Relaxed structures from a DFT study of interstitial H near the interface of SiO2 on the polar faces of 4H-SiC

They can include metastable forms and reference structures, such as a clean host or a free molecule. Learned potentials proposed many of the starting structures, and made any amorphous part.

A periodic cell (C91H8O63Si120), relaxed in r2SCAN:
282
Lattice="11.0972 0 0 -0.4268 11.089 0 -0.8096 0.6209 25.9901" pbc="T T T"
C 4.091 4.606 0.504
C 9.306 6.031 0.591
C 3.218 7.617 0.629
C 8.333 9.018 0.579
C 10.909 0.166 0.747
C 8.021 1.048 0.705
C 4.977 1.634 0.658
C 6.191 6.832 0.675
C 5.352 9.808 0.748
C 1.931 2.39 0.769
C 7.086 3.897 0.772
C 1.015 5.309 0.762
C 0.238 8.3 0.78
C 2.364 10.56 0.754
C 10.055 3.082 0.858
Si 3.668 2.889 1.249
Si 2.794 5.844 1.164
Si 7.949 7.274 1.21
Si 7.093 10.312 1.2
Si 6.65 2.176 1.335
Si 5.77 5.111 1.287
Si 4.928 8.075 1.314
Si 1.944 8.818 1.337
Si 10.03 9.52 1.297
Si 1.516 0.673 1.389
Si 0.656 3.589 1.411
Si 8.797 4.361 1.373
Si -0.188 6.593 1.412
Si 4.085 11.035 1.353
Si 9.676 1.385 1.5
C 2.787 5.837 3.118
C 7.93 7.307 3.139
C 7.082 10.306 3.138
C 6.64 2.149 3.221
C 3.66 2.892 3.168
C 8.773 4.373 3.246
C 5.763 5.105 3.184
C 4.92 8.066 3.195
C 1.944 8.803 3.221
C 10.034 9.531 3.201
C 4.078 11.029 3.229
C 1.512 0.669 3.26
C 9.641 1.391 3.329
C 0.663 3.61 3.279
C -0.197 6.58 3.264
Si 6.218 0.42 3.835
Si 5.351 3.381 3.836
Si 2.382 4.123 3.827
Si 7.476 5.603 3.825
Si 4.485 6.337 3.809
Si 1.528 7.069 3.832
Si 9.612 7.812 3.846
Si 6.643 8.561 3.78
Si 3.228 1.172 3.855
Si 0.249 1.895 3.921
Si 8.339 2.641 3.874
Si 10.48 4.851 3.883
Si 3.649 9.301 3.851
Si 0.651 10.024 3.858
Si 8.764 10.749 3.869
C 6.206 0.411 5.732
C 5.347 3.376 5.735
C 2.377 4.122 5.734
C 7.472 5.601 5.723
C 4.484 6.34 5.714
C 1.521 7.069 5.73
C 9.611 7.81 5.738
C 6.627 8.559 5.696
C 3.64 9.299 5.745
C 3.218 1.167 5.754
C 0.233 1.894 5.791
C 8.329 2.635 5.755
C 10.473 4.85 5.76
C 0.649 10.025 5.755
C 8.755 10.752 5.755
Si 5.761 5.11 6.347
Si 7.895 7.328 6.343
Si 1.512 0.663 6.394
Si 9.607 1.393 6.373
Si 6.619 2.133 6.365
Si 3.646 2.888 6.382
Si 0.669 3.627 6.375
Si 8.755 4.364 6.359
Si 2.792 5.842 6.373
Si -0.191 6.58 6.355
Si 4.92 8.063 6.351
Si 1.936 8.794 6.374
Si 10.037 9.529 6.381
Si 7.048 10.27 6.373
Si 4.072 11.02 6.378
C 9.598 1.388 8.247
C 6.605 2.122 8.25
C 8.752 4.356 8.238
C 5.751 5.109 8.233
C -0.192 6.582 8.234
C 7.886 7.331 8.223
C 1.503 0.666 8.284
C 3.638 2.882 8.28
C 0.666 3.626 8.253
C 2.782 5.84 8.271
C 4.913 8.061 8.251
C 1.93 8.794 8.266
C 10.034 9.533 8.268
C 7.038 10.274 8.27
C 4.061 11.017 8.277
Si 10.059 3.104 8.844
Si 7.014 3.854 8.831
Si 9.183 6.112 8.819
Si 7.895 0.912 8.907
Si 4.906 1.648 8.934
Si 1.932 2.398 8.919
Si 4.056 4.606 8.912
Si 1.073 5.346 8.903
Si 6.188 6.828 8.88
Si 3.212 7.564 8.907
Si 0.219 8.299 8.892
Si 8.318 9.043 8.894
Si 5.333 9.78 8.913
Si 2.355 10.519 8.908
Si -0.643 11.263 8.9
C 10.063 3.091 10.706
C 6.998 3.843 10.684
C 9.176 6.115 10.67
C 7.891 0.916 10.821
C 1.922 2.405 10.825
C 4.053 4.605 10.821
C 1.065 5.34 10.814
C 6.181 6.825 10.78
C 3.208 7.564 10.815
C 0.208 8.292 10.785
C 8.309 9.041 10.792
C 5.325 9.779 10.821
C 2.342 10.52 10.797
C -0.654 11.269 10.793
C 4.895 1.645 10.865
Si 8.745 4.35 11.103
Si 1.486 0.67 11.407
Si 5.785 5.088 11.392
Si -0.245 6.558 11.396
Si 7.895 7.295 11.389
Si 1.91 8.795 11.416
Si 10.026 9.538 11.396
Si 7.033 10.275 11.443
Si 9.599 1.419 11.451
Si 6.619 2.158 11.452
Si 3.614 2.896 11.5
Si 0.616 3.617 11.452
Si 2.777 5.839 11.453
Si 4.915 8.055 11.463
Si 4.034 10.992 11.478
C 8.745 4.333 12.829
C 1.482 0.67 13.264
C 5.822 5.075 13.276
C -0.278 6.528 13.299
C 7.908 7.265 13.287
C 1.885 8.79 13.291
C 10.021 9.552 13.267
C 7.025 10.274 13.337
C 9.589 1.444 13.432
C 6.625 2.17 13.389
C 0.57 3.619 13.404
C 2.788 5.851 13.36
C 4.925 8.047 13.409
C 4.022 10.973 13.401
C 3.587 2.913 13.467
Si 7.643 5.432 13.805
Si 8.362 2.873 13.887
Si 10.203 4.787 13.855
Si 4.556 6.291 13.929
Si 1.427 7.067 13.897
Si 9.602 7.809 13.854
Si 0.622 10.038 13.884
Si 8.734 10.768 13.941
Si 6.167 0.422 13.974
Si 3.164 1.138 13.97
Si 0.229 1.867 13.989
Si 5.352 3.406 13.969
Si 2.246 4.188 14.045
Si 6.667 8.519 13.97
Si 3.56 9.207 14.037
C 8.728 4.401 15.155
H 1.265 7.146 15.344
O 9.541 7.938 15.487
O 0.664 10.203 15.531
O 6.015 0.431 15.589
O 2.945 1.014 15.603
O 5.504 3.617 15.603
O 4.772 6.151 15.562
O 6.987 8.553 15.605
O 8.737 10.504 15.576
O 0.42 1.655 15.652
O 1.966 4.473 15.66
O 3.324 8.925 15.654
Si 8.486 8.992 16.146
Si 1.513 0.536 16.226
H 8.709 4.443 16.242
Si 5.155 4.898 16.532
H 10.341 1.746 17.064
Si 2.363 5.113 17.106
O 2.427 6.729 17.101
Si 3.052 8.231 17.113
Si 6.149 0.758 17.154
O 7.375 1.795 17.313
O 3.842 4.536 17.408
O 4.806 1.472 17.746
O 6.229 5.278 17.672
O 8.739 8.919 17.717
O 4.5 8.179 17.817
O 1.168 11.486 17.83
O 9.95 1.51 17.916
O 6.013 10.417 17.879
O 2.035 9.085 18.042
O 1.445 4.58 18.33
Si 8.548 2.134 18.373
O 8.668 3.751 18.536
O 8.901 6.432 18.714
Si 5.539 9.073 18.659
Si 8.356 7.946 18.949
Si 1.413 10.29 18.928
O 6.746 8.073 19.055
Si 4.478 2.227 19.153
O 2.926 2.647 19.343
Si 5.823 5.034 19.264
O 5.434 3.478 19.423
Si 8.638 5.039 19.518
Si 1.773 3.723 19.685
H 4.765 5.928 19.728
O 0.018 9.95 19.658
O 8.109 1.413 19.752
O 4.822 9.559 20.013
O 2.441 10.644 20.146
O 0.424 2.967 20.184
O 7.16 5.224 20.156
O 4.891 1.157 20.28
O 9.03 8.493 20.297
O 9.694 4.791 20.712
Si 3.979 10.763 20.663
Si 10.049 9.622 20.834
O 2.222 4.718 20.92
Si 8.58 1.077 21.255
Si -0.619 3.503 21.325
O 9.175 10.913 21.253
O 9.427 2.369 21.77
O 0.651 6.555 22.013
O 7.218 0.837 22.115
O -0.284 8.997 22.119
O 4.352 10.692 22.235
Si 1.445 5.171 22.287
O 0.303 4.036 22.561
Si -0.022 7.662 22.98
Si 5.565 11.409 23.047
O 2.414 5.404 23.571
O 9.665 7.147 23.678
O 8.765 9.703 23.948
O 5.319 1.44 23.983
O 1.101 7.915 24.128
O 6.123 10.354 24.126
O 8.566 11.169 24.068
O 4.14 3.638 24.186
O 3.929 8.146 24.248
O 8.595 4.731 24.341
O 5.006 5.915 24.269
O 6.729 7.955 24.302
O 2.373 10.087 24.322
O 0.032 11.348 24.329
O 2.689 1.556 24.363
O 9.972 2.414 24.411
Si 3.632 5.088 24.599
Si 7.305 9.447 24.712
Si 4.135 2.164 24.776
Si 5.276 7.409 24.808
Si 2.442 8.539 24.773
Si 10.188 0.881 24.893
Si 9.325 6.116 24.902
Si 1.54 11.316 24.905
Si 8.812 3.304 25.124
O 7.559 2.182 25.315
O -0.21 5.736 25.358
H 4.486 10.43 25.646
H 1.038 3.039 25.664
H 6.293 4.516 25.667
H -0.582 8.874 25.675

A periodic cell (C182H17O126Si240, charge +1), relaxed in HSE06:
565
Lattice="10.6704 11.089 0 -11.524 11.089 0 -0.8096 0.6209 25.9901" pbc="T T T"
C 4.061 4.633 0.513
C 3.636 15.715 0.509
C 3.176 7.626 0.629
C 2.739 18.711 0.635
C 0.973 5.303 0.734
C -4.943 6.86 0.71
C 6.153 6.866 0.728
C -2.823 9.03 0.71
C 8.274 9.045 0.72
C -3.561 12.134 0.744
C 7.542 12.136 0.746
C -6.588 12.721 0.659
C 4.509 12.723 0.667
C 0.546 16.386 0.744
C 1.889 2.384 0.774
C -1.081 3.056 0.806
C -1.91 6.071 0.814
C 0.186 8.29 0.813
C -5.792 9.815 0.789
C 5.31 9.822 0.798
C -8.777 10.562 0.771
C 2.322 10.563 0.772
C -0.671 11.2 0.776
C 10.429 11.211 0.783
C 1.462 13.468 0.773
C -1.508 14.14 0.789
C -4.495 14.978 0.786
C 6.61 14.979 0.787
C -2.348 17.158 0.812
C -0.245 19.384 0.807
Si 2.751 5.854 1.182
Si -7.895 13.983 1.248
Si 2.337 16.938 1.182
Si -6.219 8.085 1.341
Si -4.063 10.321 1.283
Si 7.029 10.342 1.303
Si 3.203 13.985 1.25
Si -5.795 16.211 1.314
Si 5.312 16.216 1.303
Si 0.61 3.583 1.401
Si -2.358 4.324 1.403
Si -0.225 6.586 1.448
Si -3.244 7.321 1.358
Si 4.868 8.097 1.354
Si 1.896 8.82 1.352
Si -1.116 9.497 1.388
Si -7.06 11.042 1.374
Si 4.034 11.047 1.38
Si 1.034 11.748 1.396
Si -10.058 11.756 1.399
Si -4.93 13.259 1.367
Si 6.173 13.268 1.364
Si 0.184 14.659 1.403
Si -2.792 15.388 1.399
Si -0.639 17.682 1.441
Si -3.684 18.431 1.375
Si 1.474 19.911 1.355
Si -1.533 20.603 1.396
Si -1.89 12.446 1.51
Si 9.209 12.462 1.517
C 2.753 5.844 3.129
C 2.324 16.93 3.127
C -3.222 7.319 3.238
C -6.22 8.072 3.221
C 4.878 8.074 3.228
C 1.908 8.805 3.237
C -4.063 10.312 3.197
C 7.036 10.315 3.207
C -7.061 11.036 3.249
C -4.929 13.24 3.245
C 6.17 13.241 3.245
C -7.902 13.988 3.17
C 3.195 13.987 3.171
C -5.797 16.2 3.203
C 5.301 16.2 3.2
C -3.645 18.409 3.238
C 1.478 19.894 3.237
C 0.621 3.61 3.273
C -2.361 4.359 3.271
C -0.22 6.572 3.298
C -1.097 9.521 3.265
C 4.036 11.037 3.253
C -10.053 11.758 3.272
C 1.043 11.756 3.27
C -1.92 12.477 3.339
C 9.178 12.479 3.345
C 0.193 14.697 3.271
C -2.787 15.448 3.261
C -0.655 17.661 3.284
C -1.523 20.613 3.268
Si 2.342 4.127 3.83
Si 4.446 6.342 3.833
Si -4.505 8.571 3.841
Si 6.589 8.576 3.848
Si 1.917 15.214 3.83
Si 4.023 17.43 3.829
Si 0.213 1.898 3.933
Si -0.651 4.846 3.901
Si -3.66 5.596 3.861
Si 1.497 7.073 3.858
Si -1.516 7.804 3.895
Si -7.489 9.307 3.872
Si 3.604 9.31 3.877
Si 0.618 10.025 3.887
Si -2.371 10.748 3.906
Si 8.728 10.756 3.912
Si -5.352 11.516 3.87
Si 5.743 11.522 3.875
Si -8.337 12.268 3.867
Si 2.758 12.268 3.867
Si -0.215 12.982 3.93
Si -3.226 13.719 3.897
Si 7.873 13.726 3.9
Si -6.215 14.474 3.853
Si 4.884 14.477 3.851
Si -1.078 15.931 3.897
Si -4.088 16.681 3.861
Si 1.072 18.161 3.853
Si -1.94 18.898 3.897
Si 0.195 21.118 3.89
C 2.345 4.126 5.736
C -3.656 5.597 5.748
C 4.454 6.344 5.73
C 1.495 7.074 5.749
C -4.508 8.566 5.736
C 6.591 8.566 5.738
C -6.211 14.47 5.747
C 4.886 14.47 5.746
C 1.917 15.215 5.735
C -4.082 16.686 5.745
C 4.026 17.433 5.728
C 1.065 18.162 5.744
C 0.202 1.898 5.801
C -0.654 4.85 5.774
C -1.513 7.808 5.773
C -7.49 9.304 5.761
C 3.607 9.305 5.764
C 0.622 10.029 5.777
C -2.374 10.755 5.781
C 8.725 10.755 5.785
C -5.354 11.506 5.756
C 5.743 11.507 5.76
C -8.339 12.263 5.763
C 2.757 12.262 5.763
C -0.226 12.986 5.798
C -3.227 13.722 5.771
C 7.87 13.722 5.775
C -1.082 15.939 5.769
C -1.939 18.897 5.771
C 0.195 21.119 5.778
Si 0.641 3.63 6.386
Si -2.37 4.363 6.377
Si 2.763 5.844 6.387
Si -0.216 6.579 6.374
Si -3.233 7.328 6.365
Si -6.212 8.067 6.373
Si 4.884 8.067 6.376
Si 1.907 8.798 6.394
Si -1.087 9.531 6.402
Si -4.082 10.277 6.399
Si 7.016 10.279 6.402
Si -7.06 11.026 6.394
Si 4.037 11.027 6.396
Si -10.041 11.759 6.409
Si 1.055 11.757 6.408
Si -1.945 12.484 6.389
Si 9.153 12.486 6.392
Si -4.939 13.226 6.381
Si 6.159 13.228 6.383
Si -7.911 13.982 6.392
Si 3.187 13.982 6.391
Si 0.214 14.718 6.383
Si -2.796 15.45 6.376
Si -5.795 16.2 6.364
Si 5.302 16.201 6.363
Si 2.336 16.933 6.384
Si -0.642 17.667 6.373
Si -3.659 18.417 6.366
Si 1.481 19.887 6.392
Si -1.512 20.622 6.405
C -0.211 6.583 8.246
C -3.236 7.334 8.236
C -2.793 15.448 8.248
C -5.797 16.203 8.242
C 5.299 16.203 8.242
C -0.638 17.672 8.244
C -3.662 18.423 8.236
C 0.646 3.63 8.259
C -2.366 4.359 8.25
C 2.76 5.843 8.28
C -6.211 8.065 8.264
C 4.887 8.065 8.265
C -9.19 8.797 8.278
C 1.907 8.798 8.28
C -1.086 9.536 8.282
C -4.083 10.281 8.286
C 7.014 10.281 8.288
C -7.062 11.022 8.286
C 4.035 11.023 8.287
C -10.044 11.76 8.293
C 1.053 11.76 8.292
C -1.947 12.481 8.256
C 9.15 12.481 8.259
C -4.943 13.216 8.259
C 6.154 13.217 8.26
C -7.91 13.976 8.286
C 3.187 13.976 8.285
C 0.218 14.719 8.256
C 2.332 16.932 8.277
C -1.512 20.625 8.283
Si -1.934 6.117 8.825
Si -1.483 14.195 8.849
Si -4.532 14.947 8.835
Si 6.565 14.948 8.836
Si -2.361 17.205 8.824
Si -1.056 3.107 8.851
Si 1.053 5.347 8.913
Si -4.933 6.833 8.889
Si -7.908 7.567 8.916
Si 3.189 7.567 8.918
Si 0.198 8.302 8.902
Si -2.801 9.047 8.904
Si -5.788 9.785 8.923
Si 5.309 9.785 8.924
Si -8.764 10.523 8.917
Si 2.332 10.524 8.917
Si -11.761 11.268 8.91
Si -0.664 11.267 8.908
Si -3.65 12.007 8.917
Si 7.448 12.009 8.918
Si -6.641 12.741 8.941
Si 4.456 12.742 8.942
Si -9.613 13.491 8.927
Si 1.484 13.491 8.925
Si -7.49 15.698 8.919
Si 3.607 15.699 8.918
Si 0.627 16.436 8.911
Si -5.36 17.921 8.889
Si -0.228 19.391 8.902
Si -3.227 20.136 8.905
C -1.044 3.094 10.707
C -1.935 6.122 10.67
C -1.471 14.182 10.705
C -4.541 14.937 10.682
C 6.556 14.937 10.683
C -2.361 17.21 10.669
C 1.052 5.343 10.818
C -4.932 6.831 10.782
C -7.904 7.568 10.818
C 3.193 7.568 10.819
C 0.194 8.295 10.788
C -2.802 9.046 10.794
C -5.788 9.784 10.823
C 5.309 9.784 10.824
C -8.77 10.524 10.801
C 2.328 10.525 10.801
C -11.765 11.275 10.797
C -0.669 11.275 10.796
C -3.646 12.012 10.823
C 7.451 12.013 10.824
C -9.616 13.499 10.828
C 1.481 13.5 10.826
C -7.485 15.698 10.821
C 3.611 15.699 10.82
C 0.625 16.432 10.816
C -5.358 17.92 10.782
C -0.233 19.384 10.788
C -3.229 20.134 10.795
C -6.644 12.74 10.866
C 4.453 12.74 10.866
Si -2.365 4.355 11.09
Si -2.792 15.443 11.089
Si -5.326 5.094 11.386
Si -0.258 6.561 11.395
Si -3.215 7.299 11.386
Si -9.2 8.799 11.417
Si 1.896 8.799 11.416
Si -1.085 9.543 11.393
Si -4.078 10.28 11.438
Si 7.02 10.281 11.438
Si -10.052 11.765 11.407
Si 1.044 11.765 11.404
Si -4.919 13.254 11.449
Si 6.178 13.255 11.449
Si -5.753 16.182 11.387
Si -0.685 17.65 11.395
Si -3.642 18.388 11.386
Si -1.511 20.632 11.393
Si -1.511 1.427 11.453
Si 0.603 3.622 11.456
Si 2.764 5.844 11.452
Si -6.196 8.061 11.463
Si 4.901 8.061 11.463
Si -7.076 10.998 11.479
Si 4.021 10.999 11.479
Si -1.938 12.515 11.451
Si -7.923 13.991 11.499
Si 3.173 13.991 11.498
Si 0.176 14.711 11.454
Si 2.337 16.933 11.451
C -2.359 4.338 12.812
C -2.786 15.427 12.811
C -5.281 5.081 13.264
C -0.287 6.531 13.293
C -3.197 7.268 13.278
C -9.22 8.796 13.289
C 1.877 8.795 13.288
C -1.083 9.557 13.259
C -4.079 10.28 13.325
C 7.019 10.28 13.324
C -10.05 11.767 13.262
C 1.047 11.767 13.259
C -5.707 16.17 13.264
C -0.714 17.62 13.292
C -3.624 18.357 13.278
C -1.509 20.646 13.26
C -1.516 1.452 13.426
C 0.562 3.625 13.406
C 2.783 5.858 13.354
C -6.179 8.055 13.402
C 4.918 8.054 13.401
C -7.079 10.98 13.4
C 4.018 10.98 13.4
C -1.944 12.541 13.424
C -4.904 13.267 13.378
C 6.193 13.267 13.378
C 0.135 14.715 13.403
C 2.356 16.947 13.353
C -7.943 14.011 13.459
C 3.154 14.011 13.458
Si -0.905 4.792 13.841
Si -3.46 5.436 13.787
Si -1.503 7.813 13.841
Si -1.332 15.881 13.839
Si -3.887 16.525 13.786
Si -1.929 18.902 13.841
Si -2.743 2.881 13.87
Si -6.544 6.298 13.916
Si 4.554 6.297 13.917
Si 1.419 7.071 13.89
Si -10.481 10.046 13.879
Si 0.616 10.045 13.876
Si -2.369 10.774 13.925
Si 8.728 10.775 13.924
Si -3.17 13.97 13.869
Si 0.993 18.16 13.889
Si 0.222 1.873 13.99
Si 2.244 4.196 14.038
Si -4.434 8.525 13.956
Si 6.662 8.526 13.955
Si -7.544 9.215 14.03
Si 3.553 9.214 14.029
Si -5.356 11.519 13.962
Si 5.741 11.519 13.96
Si -8.365 12.236 13.958
Si 2.732 12.237 13.956
Si -0.205 12.963 13.984
Si -6.177 14.504 13.956
Si 4.92 14.504 13.956
Si 1.816 15.286 14.036
C -2.379 4.406 15.128
C -2.805 15.495 15.126
H 1.26 7.142 15.337
H 0.832 18.231 15.336
O -6.31 6.161 15.545
O 4.789 6.16 15.546
O -1.559 7.943 15.47
O -10.429 10.213 15.523
O 0.665 10.214 15.519
O -1.987 19.032 15.471
O -4.106 8.56 15.586
O 6.99 8.562 15.585
O -7.776 8.939 15.646
O 3.322 8.934 15.645
O -2.363 10.51 15.555
O 8.734 10.512 15.554
O -5.465 11.534 15.578
O 5.638 11.533 15.576
O -8.576 12.118 15.587
O 2.519 12.118 15.585
O -0.007 12.747 15.643
O -6.015 14.718 15.586
O 5.082 14.719 15.585
O 0.42 1.655 15.65
O 1.986 4.483 15.654
O 1.557 15.575 15.652
Si -2.61 9 16.121
Si -3.039 20.092 16.117
H -2.396 4.446 16.213
Si -10 11.632 16.212
Si 1.094 11.634 16.205
H -2.822 15.536 16.211
Si -6.347 16.001 16.513
Si 4.751 16.003 16.512
H -0.712 1.751 17.101
Si 2.392 5.132 17.09
O 2.434 6.746 17.085
Si -8.029 8.246 17.105
Si 3.063 8.243 17.103
Si -5.313 11.838 17.142
Si 5.78 11.844 17.138
H -1.135 12.857 17.076
Si 1.965 16.227 17.085
O 2.008 17.84 17.083
O -4.082 12.863 17.325
O 7.012 12.865 17.33
O -7.653 15.657 17.399
O 3.443 15.659 17.396
O -4.838 5.278 17.649
O -2.349 8.94 17.689
O -6.645 12.551 17.742
O 4.446 12.567 17.723
O -5.265 16.364 17.652
O -2.781 20.036 17.687
O -6.575 8.189 17.793
O 4.516 8.19 17.797
O -9.88 11.492 17.813
O 1.206 11.495 17.805
O -5.04 10.407 17.861
O 6.042 10.414 17.865
O -1.51 12.648 17.941
O -1.094 1.539 17.961
O 2.061 9.095 18.047
O -9.027 9.095 18.057
O 1.5 4.587 18.325
O 1.073 15.687 18.324
Si -2.924 13.245 18.38
Si 8.167 13.245 18.391
O -2.392 3.777 18.517
O -2.825 14.867 18.515
Si -5.53 9.069 18.635
Si 5.558 9.075 18.637
O -2.156 6.479 18.72
O -2.597 17.569 18.704
Si -2.717 7.986 18.934
Si -9.624 10.32 18.928
Si 1.456 10.318 18.915
Si -3.15 19.078 18.926
O -4.327 8.071 19.038
O -4.758 19.172 19.044
Si -6.985 13.304 19.138
Si 4.109 13.316 19.122
Si -5.236 5.045 19.242
Si -5.668 16.126 19.243
O -8.547 13.686 19.272
O 2.546 13.692 19.264
O -6.061 14.575 19.417
O 5.03 14.584 19.413
Si -2.418 5.072 19.491
Si -2.854 16.164 19.48
Si 1.874 3.704 19.645
O 0.052 10.018 19.642
Si 1.447 14.8 19.638
H -6.283 5.947 19.713
H -6.716 17.027 19.714
O -0.364 21.113 19.652
O -3.347 12.543 19.777
O 7.728 12.551 19.789
O -6.24 9.555 19.988
O 4.848 9.558 19.993
O -3.895 5.228 20.13
O 2.489 10.666 20.134
O -4.326 16.322 20.131
O 0.516 3.008 20.187
O -8.594 10.654 20.155
O 0.089 14.109 20.187
O -2.064 8.598 20.265
O -6.575 12.252 20.284
O 4.522 12.255 20.259
O -2.481 19.676 20.257
Si 4.031 10.775 20.64
O -1.334 4.844 20.66
Si -7.045 10.764 20.663
O -1.764 15.95 20.65
Si -1.011 9.687 20.809
Si -1.443 20.78 20.8
O 2.432 4.642 20.875
O 2.003 15.732 20.876
Si -0.525 3.592 21.293
O -1.845 10.979 21.319
O 9.228 10.966 21.312
Si -2.85 12.25 21.276
Si 8.234 12.248 21.282
Si -0.958 14.694 21.281
O -1.561 2.447 21.744
O -1.99 13.553 21.736
O 1.064 6.687 21.761
O 0.648 17.785 21.763
O -0.228 9.01 22.059
O -0.674 20.103 22.064
Si 1.653 5.231 22.171
O -6.582 10.68 22.217
O 4.464 10.708 22.201
O -4.174 12.025 22.204
O 6.911 12.008 22.222
Si 1.233 16.323 22.172
O 0.409 4.21 22.488
O -0.04 15.328 22.488
Si -0.205 18.737 22.744
Si 0.213 7.636 22.755
Si 5.598 11.501 23.046
Si -5.472 11.521 23.058
O -1.105 6.8 23.229
O -1.543 17.882 23.204
O 2.54 5.48 23.509
O 2.103 16.55 23.518
O -6.296 12.648 23.845
O 4.824 12.598 23.917
O 1.186 7.925 24.028
O 0.718 19.009 24.047
O -2.263 4.472 24.134
O -2.679 15.521 24.102
O 6.113 10.494 24.205
O 3.734 14.776 24.239
O -1.309 2.059 24.344
O -6.023 5.993 24.32
O -7.165 8.182 24.283
O -4.423 8.243 24.302
O 3.979 8.242 24.284
O -8.72 10.116 24.349
O -4.924 10.649 24.291
O -1.762 13.105 24.333
O -7.374 14.789 24.25
O -6.455 17.096 24.331
O 2.397 10.134 24.353
O -2.378 10.365 24.358
O 8.699 10.421 24.362
O -11.095 11.247 24.356
O 0.009 11.246 24.352
O -8.892 12.677 24.385
O 2.206 12.685 24.387
Si -1.851 16.883 24.409
O -4.721 19.229 24.397
Si -1.497 5.886 24.493
Si 3.265 16.245 24.613
Si -7.851 16.251 24.62
Si -5.781 7.513 24.834
Si -8.655 8.564 24.778
Si 2.455 8.582 24.772
Si -3.782 9.669 24.846
Si -7.434 13.288 24.764
Si 3.665 13.286 24.779
H -3.738 18.347 24.81
Si 5.292 7.511 24.872
Si 7.327 9.72 24.872
Si -9.592 11.327 24.921
Si 1.506 11.334 24.922
Si -1.458 11.613 24.906
Si 9.649 11.661 24.916
Si -2.289 3.133 25.074
Si -2.725 14.179 25.069
O -0.09 5.671 25.314
O -0.529 16.78 25.317
O -2.996 17.794 25.308
O -2.531 6.775 25.374
O -4.081 13.229 25.356
O 7.052 13.204 25.357
H 0.997 3.013 25.67
H -4.839 4.499 25.683
H -0.646 8.862 25.709
H -6.628 10.449 25.687
H 4.468 10.459 25.696
H 0.575 14.094 25.669
H -5.285 15.568 25.683
H -1.06 19.977 25.702
